Relaxed structures from a DFT study of these cases:
- interstitial N in TiAl (P4/mmm)
- a neutral Al vacancy in TiAl (P4/mmm)
- N trapped at a vacancy of Al in TiAl (P4/mmm)
- a neutral Ti vacancy in TiAl (P4/mmm)
- N trapped at a vacancy of Ti in TiAl (P4/mmm)
- N migration by the interstitial mechanism in TiAl (P4/mmm)

They can include metastable forms, forms that only their symmetry keeps from distorting, and reference structures, such as a clean host or a free molecule. Many lattices were held, and may come from another functional. Learned potentials proposed many of the starting structures, and made any amorphous part.

A supercell (48 Al, 1 N and 48 Ti atoms), relaxed in r2SCAN:
97
Lattice="0 11.2465 0 -11.2465 0 0 5.6233 5.6233 12.194" pbc="T T T"
N -9.841 1.405 0.001
Ti -5.598 2.814 0
Ti -2.837 2.814 0
Ti -8.386 2.861 0
Ti -0.051 2.862 0
Ti -8.432 5.649 0
Ti -5.621 5.625 0
Ti -2.814 5.624 -0.001
Ti -0.003 5.648 0
Ti -8.433 8.409 0
Ti -5.622 8.433 -0.001
Ti -2.814 8.432 0
Ti -0.004 8.409 0
Ti -8.385 11.197 0
Ti -5.599 11.244 0
Ti -2.838 11.243 0
Ti -0.05 11.197 0.001
Al -9.84 1.406 2.041
Al -6.995 1.406 2.032
Al -4.218 1.405 2.042
Al -1.441 1.405 2.032
Al -7.016 4.231 2.035
Al -4.219 4.222 2.04
Al -1.419 4.23 2.036
Al -9.841 4.251 2.032
Al -9.841 7.029 2.042
Al -7.024 7.028 2.04
Al -4.218 7.029 2.034
Al -1.412 7.03 2.04
Al -9.841 9.806 2.032
Al -7.017 9.828 2.036
Al -4.217 9.835 2.04
Al -1.42 9.827 2.035
Ti -8.437 2.81 4.019
Ti 0.002 2.809 4.02
Ti -8.437 11.248 4.021
Ti 0.002 11.248 4.019
Ti -5.624 2.815 4.074
Ti -2.813 2.814 4.074
Ti -8.432 5.623 4.074
Ti -5.622 5.625 4.067
Ti -2.816 5.626 4.067
Ti -0.005 5.623 4.074
Ti -8.432 8.434 4.074
Ti -5.621 8.43 4.068
Ti -2.815 8.431 4.067
Ti -0.005 8.434 4.074
Ti -5.623 11.242 4.074
Ti -2.813 11.241 4.075
Al -7.03 4.217 6.097
Al -4.219 4.227 6.107
Al -1.406 4.217 6.097
Al 1.407 4.207 6.086
Al -7.019 7.027 6.107
Al -4.218 7.028 6.115
Al -1.417 7.03 6.107
Al 1.405 7.029 6.097
Al -7.03 9.841 6.097
Al -4.217 9.83 6.107
Al -1.406 9.84 6.097
Al 1.404 9.851 6.086
Al -7.04 12.653 6.087
Al -4.218 12.652 6.097
Al -1.395 12.651 6.086
Al 1.406 12.652 6.079
Ti 0.001 5.62 8.119
Ti 2.811 5.619 8.119
Ti 0 8.44 8.119
Ti 2.811 8.439 8.119
Ti -5.627 11.247 8.119
Ti -2.807 11.247 8.119
Ti 0.003 11.25 8.126
Ti 2.808 11.25 8.127
Ti -5.627 14.058 8.12
Ti -2.808 14.057 8.119
Ti 0.004 14.055 8.127
Ti 2.809 14.056 8.127
Ti -5.622 5.624 8.175
Ti -2.814 5.625 8.172
Ti -5.622 8.432 8.172
Ti -2.814 8.432 8.175
Al -4.218 7.028 10.153
Al -1.372 7.029 10.162
Al 1.405 7.029 10.152
Al 4.183 7.028 10.162
Al 1.405 9.845 10.154
Al -4.218 9.875 10.162
Al -1.393 9.854 10.158
Al 4.205 9.852 10.157
Al -4.218 12.652 10.152
Al -1.401 12.651 10.154
Al 1.405 12.652 10.16
Al 4.212 12.653 10.154
Al -4.218 15.429 10.162
Al 4.203 15.45 10.159
Al -1.394 15.451 10.157
Al 1.406 15.459 10.154

A supercell (47 Al, 1 N and 48 Ti atoms), relaxed in r2SCAN:
96
Lattice="0 11.2465 0 -11.2465 0 0 5.6233 5.6233 12.194" pbc="T T T"
Ti -8.415 2.813 0
Ti -5.644 2.813 -0.001
Ti -2.83 2.83 0.039
Ti 0.018 2.829 0.039
Ti -11.244 5.643 0
Ti -8.434 5.624 0.012
Ti -5.624 5.623 0.011
Ti -2.814 5.643 0
Ti -11.245 8.414 0
Ti -8.434 8.434 0.011
Ti -5.624 8.433 0.011
Ti -2.814 8.414 0
Ti -8.415 11.244 0
Ti -5.644 11.243 0
Ti -2.83 11.228 0.038
Ti 0.019 11.227 0.039
Al -9.827 1.405 2.036
Al -7.029 1.405 2.037
Al -4.231 1.405 2.036
Al -9.835 4.223 2.039
Al -7.029 4.218 2.037
Al -4.222 4.222 2.04
Al -1.406 4.23 2.036
Al -9.84 7.029 2.037
Al -7.029 7.028 2.035
Al -4.218 7.029 2.037
Al -1.406 7.029 2.037
Al -9.836 9.835 2.04
Al -7.029 9.839 2.037
Al -4.223 9.834 2.04
Al -1.406 9.826 2.036
Ti -2.816 2.814 4.049
Ti 0.006 2.817 4.05
Ti 0.003 11.242 4.049
Ti -8.43 2.814 4.073
Ti -5.627 2.814 4.072
Ti -8.434 5.623 4.062
Ti -5.626 5.624 4.062
Ti -2.815 5.626 4.072
Ti 0.003 5.628 4.073
Ti -8.433 8.432 4.062
Ti -5.625 8.432 4.062
Ti -2.815 8.428 4.073
Ti 0.003 8.43 4.072
Ti -8.432 11.242 4.072
Ti -5.629 11.242 4.073
Ti -2.818 11.239 4.05
Al -7.029 4.219 6.1
Al -4.216 4.216 6.091
Al -1.405 4.217 6.082
Al 1.406 4.217 6.092
Al -7.029 7.028 6.105
Al -4.22 7.028 6.1
Al -1.406 7.028 6.096
Al 1.408 7.028 6.1
Al -7.029 9.838 6.1
Al -4.218 9.84 6.092
Al -1.406 9.84 6.082
Al 1.404 9.841 6.091
Al -7.029 12.652 6.096
Al -4.218 12.651 6.082
Al -1.406 12.652 6.052
Al 1.406 12.652 6.082
Ti -5.62 5.62 8.149
Ti -2.808 5.618 8.123
Ti -0.002 5.619 8.122
Ti 2.81 5.621 8.15
Ti -5.621 8.437 8.149
Ti -2.809 8.438 8.122
Ti -0.003 8.439 8.123
Ti 2.809 8.437 8.149
Ti -5.619 11.249 8.122
Ti 2.807 11.249 8.123
Ti -2.807 11.251 8.101
Ti -0.005 11.252 8.102
Ti -5.618 14.055 8.123
Ti -2.806 14.052 8.102
Ti -0.004 14.053 8.101
Ti 2.808 14.055 8.122
Al 4.218 7.029 10.101
Al -4.191 7.028 10.155
Al -1.406 7.028 10.156
Al 1.38 7.029 10.155
Al -4.213 9.845 10.16
Al -1.407 9.848 10.156
Al 1.401 9.844 10.16
Al 4.217 9.866 10.155
Al -4.21 12.651 10.156
Al -1.406 12.652 10.16
Al 1.398 12.652 10.156
Al 4.217 12.652 10.156
Al 4.217 15.438 10.155
Al -4.213 15.459 10.16
Al -1.405 15.456 10.156
Al 1.401 15.458 10.159
N 4.217 7.028 12.057

A supercell (47 Al, 1 N and 48 Ti atoms), relaxed in r2SCAN:
96
Lattice="0 11.2465 0 -11.2465 0 0 5.6233 5.6233 12.194" pbc="T T T"
Ti -8.48 0.008 0.004
Ti -5.643 2.825 0.007
Ti -2.866 2.865 -0.001
Ti -2.825 5.643 0.007
Ti -11.243 5.653 0.004
Ti -8.45 8.449 0.003
Ti -0.008 8.48 0.003
Ti -5.654 11.243 0.004
Ti -1.339 1.338 1.966
Al -9.797 1.445 2.049
Al -7.033 1.405 2.031
Al -4.202 1.395 2.019
Al -9.828 4.227 2.027
Al -7.031 4.23 2.038
Al -4.23 4.23 2.035
Al -1.395 4.202 2.019
Al -9.846 7.045 2.025
Al -7.035 7.035 2.027
Al -4.23 7.031 2.038
Al -1.406 7.033 2.031
Al -7.045 9.845 2.025
Al -4.227 9.828 2.027
Al -1.446 9.797 2.049
Al -9.868 9.867 2.023
Ti -2.797 2.797 3.993
Ti 0.014 2.802 4.003
Ti -2.802 11.232 4.003
Ti -8.407 2.834 4.095
Ti -5.621 2.814 4.06
Ti -8.438 5.638 4.059
Ti -5.634 5.633 4.081
Ti -2.815 5.621 4.06
Ti 0.007 5.636 4.061
Ti -8.432 8.431 4.066
Ti -5.639 8.436 4.06
Ti -2.834 8.407 4.094
Ti 0.003 8.423 4.059
Ti -8.424 11.242 4.059
Ti -5.636 11.238 4.061
Ti 0.01 11.235 4.066
Al -7.027 4.228 6.107
Al -4.208 4.208 6.09
Al -1.402 4.209 6.085
Al 1.405 4.228 6.1
Al -7.035 7.034 6.117
Al -4.228 7.027 6.107
Al -1.401 7.02 6.101
Al 1.418 7.025 6.112
Al -7.026 9.828 6.113
Al -4.228 9.841 6.1
Al -1.408 9.842 6.092
Al 1.413 9.833 6.104
Al -7.02 12.647 6.101
Al -4.209 12.649 6.085
Al -1.409 12.655 6.075
Al 1.404 12.654 6.092
Ti -5.614 5.614 8.119
Ti -2.817 5.616 8.133
Ti 0.001 5.619 8.129
Ti -2.803 8.449 8.102
Ti 0.005 8.438 8.126
Ti -5.619 11.246 8.129
Ti 2.81 11.241 8.126
Ti -2.812 11.259 8.137
Ti -0.007 11.254 8.12
Ti 2.798 14.049 8.102
Ti -5.616 14.064 8.133
Ti -2.806 14.053 8.133
Ti -0.012 14.059 8.137
Ti 2.832 5.623 8.2
Ti -5.624 8.415 8.2
Ti 2.814 8.431 8.186
Al -4.166 7.043 10.151
Al -1.41 7.026 10.158
Al 1.374 7.026 10.165
Al 4.274 6.973 10.182
Al -1.408 9.846 10.153
Al -4.205 9.851 10.161
Al 1.396 9.85 10.16
Al 4.22 9.873 10.165
Al -4.226 12.668 10.167
Al -1.411 12.657 10.164
Al 1.4 12.654 10.153
Al 4.22 12.656 10.158
Al 4.203 15.413 10.151
Al -4.233 15.479 10.173
Al -1.422 15.472 10.167
Al 1.395 15.451 10.161
N 4.27 6.976 12.108
Ti -5.587 8.421 12.169
Ti -2.774 8.445 12.191
Ti -0.003 11.25 12.191
Ti -2.805 11.253 12.191
Ti 2.801 14.02 12.191
Ti -0.006 14.051 12.191
Ti 2.824 16.833 12.169

A supercell (48 Al, 1 N and 47 Ti atoms), relaxed in r2SCAN:
96
Lattice="0 11.2465 0 -11.2465 0 0 5.6233 5.6233 12.194" pbc="T T T"
Ti -8.472 0.002 -0.001
N -1.352 1.352 -0.001
Ti -11.226 2.8 -0.001
Ti -8.413 2.816 -0.001
Ti -8.428 5.627 -0.001
Ti -5.626 5.626 -0.001
Ti -8.443 8.442 -0.001
Ti -5.628 8.427 -0.001
Ti -2.817 8.413 -0.001
Ti -2.801 11.226 -0.001
Al -1.347 1.347 1.981
Al -9.796 1.42 2.032
Al -7.033 1.405 2.03
Al -4.24 1.404 2.018
Al -9.828 4.228 2.026
Al -7.033 4.224 2.037
Al -4.231 4.231 2.032
Al -1.404 4.24 2.018
Al -9.845 7.04 2.026
Al -7.033 7.032 2.03
Al -4.224 7.032 2.037
Al -1.405 7.032 2.03
Al -7.041 9.844 2.026
Al -4.228 9.828 2.027
Al -1.42 9.795 2.032
Al -9.853 9.852 2.017
Ti -2.808 2.808 4.01
Ti -0.001 2.787 3.985
Ti -2.788 11.248 3.985
Ti -8.428 2.827 4.086
Ti -5.619 2.812 4.061
Ti -8.436 5.633 4.057
Ti -5.631 5.629 4.081
Ti -2.813 5.618 4.061
Ti 0.003 5.619 4.06
Ti -8.43 8.428 4.067
Ti -5.635 8.434 4.056
Ti -2.828 8.427 4.085
Ti 0.002 8.438 4.05
Ti -8.439 11.243 4.05
Ti -5.62 11.241 4.06
Ti 0.008 11.237 4.067
Al -7.031 4.224 6.106
Al -4.211 4.21 6.09
Al -1.401 4.207 6.082
Al 1.401 4.221 6.096
Al -7.033 7.032 6.117
Al -4.225 7.031 6.106
Al -1.401 7.023 6.096
Al 1.416 7.023 6.109
Al -7.024 9.83 6.11
Al -4.222 9.845 6.096
Al -1.408 9.848 6.085
Al 1.412 9.833 6.101
Al -7.024 12.646 6.096
Al -4.207 12.647 6.081
Al -1.409 12.656 6.074
Al 1.398 12.654 6.085
Ti -5.615 5.615 8.124
Ti -2.815 5.62 8.141
Ti 0.004 5.619 8.131
Ti 0.005 8.436 8.131
Ti -2.805 8.45 8.106
Ti -5.619 11.243 8.131
Ti 2.811 11.241 8.131
Ti -2.812 11.257 8.134
Ti -0.007 11.254 8.11
Ti -5.62 14.062 8.141
Ti -2.806 14.053 8.124
Ti -0.01 14.059 8.135
Ti 2.796 14.05 8.105
Ti 2.836 5.624 8.206
Ti -5.626 8.411 8.206
Ti 2.814 8.431 8.182
Al -4.173 7.043 10.16
Al -1.41 7.028 10.161
Al 1.383 7.027 10.173
Al 4.276 6.971 10.209
Al -1.41 9.847 10.154
Al -4.205 9.851 10.165
Al 1.391 9.854 10.159
Al 4.218 9.863 10.173
Al -4.222 12.664 10.165
Al -1.41 12.655 10.161
Al 1.399 12.655 10.154
Al 4.218 12.656 10.161
Al 4.203 15.419 10.16
Al -4.229 15.475 10.174
Al -1.418 15.467 10.165
Al 1.395 15.45 10.165
Ti -0.019 8.447 12.193
Ti 2.755 8.491 12.193
Ti -5.62 11.269 12.193
Ti 2.798 11.265 12.193
Ti 5.621 14.095 12.193
Ti -0.023 16.866 12.193
